Relaxed structures: Fr2ZnF5

One point defect at a time was put into Fr2ZnF5: F vacancy (6-fold site); F vacancy (5-fold site). The perfect cell has 32 atoms. Its lattice was held, and the atoms relaxed.

Fr2ZnF5 (P4/mmm), relaxed in r2SCAN (VASP):
{"group": "P4/mmm", "cell": {"a": 6.571, "c": 4.176}, "sites": [["F", "1b", 0, 0, 0.5], ["F", "4j", 0.2049, 0.2049, 0], ["Fr", "2e", 0, 0.5, 0.5], ["Zn", "1a", 0, 0, 0]]}

Fr2ZnF5 (P4/mmm), relaxed in PBEsol (VASP):
{"group": "P4/mmm", "cell": {"a": 6.529, "c": 4.147}, "sites": [["F", "1b", 0, 0, 0.5], ["F", "4j", 0.2073, 0.2073, 0], ["Fr", "2e", 0, 0.5, 0.5], ["Zn", "1a", 0, 0, 0]]}

A neutral F vacancy (6-fold site) in Fr2ZnF5 (P4/mmm), 32-atom cell, relaxed in r2SCAN (VASP):
{"group": "I4/mmm", "cell": {"a": 9.293, "c": 16.706}, "sites": [["F", "2b", 0, 0, 0.5], ["F", "4e", 0, 0, 0.2521], ["F", "16n", 0, 0.2025, 0.1181], ["F", "16n", 0, 0.2063, 0.3746], ["Fr", "8f", 0.25, 0.25, 0.25], ["Fr", "8h", 0.245, 0.245, 0.5], ["Zn", "4e", 0, 0, 0.1343], ["Zn", "4e", 0, 0, 0.3762]]}

A neutral F vacancy (6-fold site) in Fr2ZnF5 (P4/mmm), 32-atom cell, relaxed in PBEsol (VASP):
{"group": "I4/mmm", "cell": {"a": 9.233, "c": 16.587}, "sites": [["F", "2b", 0, 0, 0.5], ["F", "4e", 0, 0, 0.2524], ["F", "16n", 0, 0.2043, 0.1177], ["F", "16n", 0, 0.2087, 0.375], ["Fr", "8f", 0.25, 0.25, 0.25], ["Fr", "8h", 0.2454, 0.2454, 0.5], ["Zn", "4e", 0, 0, 0.1336], ["Zn", "4e", 0, 0, 0.376]]}

A neutral F vacancy (5-fold site) in Fr2ZnF5 (P4/mmm), 32-atom cell, relaxed in r2SCAN (VASP):
{"group": "Imm2", "cell": {"a": 9.293, "b": 16.706, "c": 9.293}, "sites": [["F", "2a", 0, 0, 0.767], ["F", "2b", 0, 0.5, 0.2024], ["F", "2b", 0, 0.5, 0.7905], ["F", "4c", 0.1987, 0, 0.0173], ["F", "4c", 0.2063, 0.5, 0.9948], ["F", "4d", 0, 0.1178, 0.0099], ["F", "4d", 0, 0.2453, 0.7969], ["F", "4d", 0, 0.2471, 0.2079], ["F", "4d", 0, 0.3734, 0.9982], ["F", "8e", 0.2057, 0.2471, 0.0016], ["Fr", "8e", 0.2422, 0.3715, 0.752], ["Fr", "8e", 0.248, 0.3764, 0.2478], ["Zn", "2a", 0, 0, 0.9753], ["Zn", "2b", 0, 0.5, 0.9966], ["Zn", "4d", 0, 0.2483, 0.0027]]}

A neutral F vacancy (5-fold site) in Fr2ZnF5 (P4/mmm), 32-atom cell, relaxed in PBEsol (VASP):
{"group": "Imm2", "cell": {"a": 9.233, "b": 16.587, "c": 9.233}, "sites": [["F", "2a", 0, 0, 0.765], ["F", "2b", 0, 0.5, 0.2043], ["F", "2b", 0, 0.5, 0.7877], ["F", "4c", 0.2001, 0, 0.0185], ["F", "4c", 0.2086, 0.5, 0.9938], ["F", "4d", 0, 0.1181, 0.0104], ["F", "4d", 0, 0.2448, 0.7946], ["F", "4d", 0, 0.2469, 0.2104], ["F", "4d", 0, 0.3732, 0.9981], ["F", "8e", 0.2081, 0.2469, 0.0018], ["Fr", "8e", 0.2417, 0.371, 0.7522], ["Fr", "8e", 0.2479, 0.3765, 0.2478], ["Zn", "2a", 0, 0, 0.9749], ["Zn", "2b", 0, 0.5, 0.996], ["Zn", "4d", 0, 0.2478, 0.0028]]}
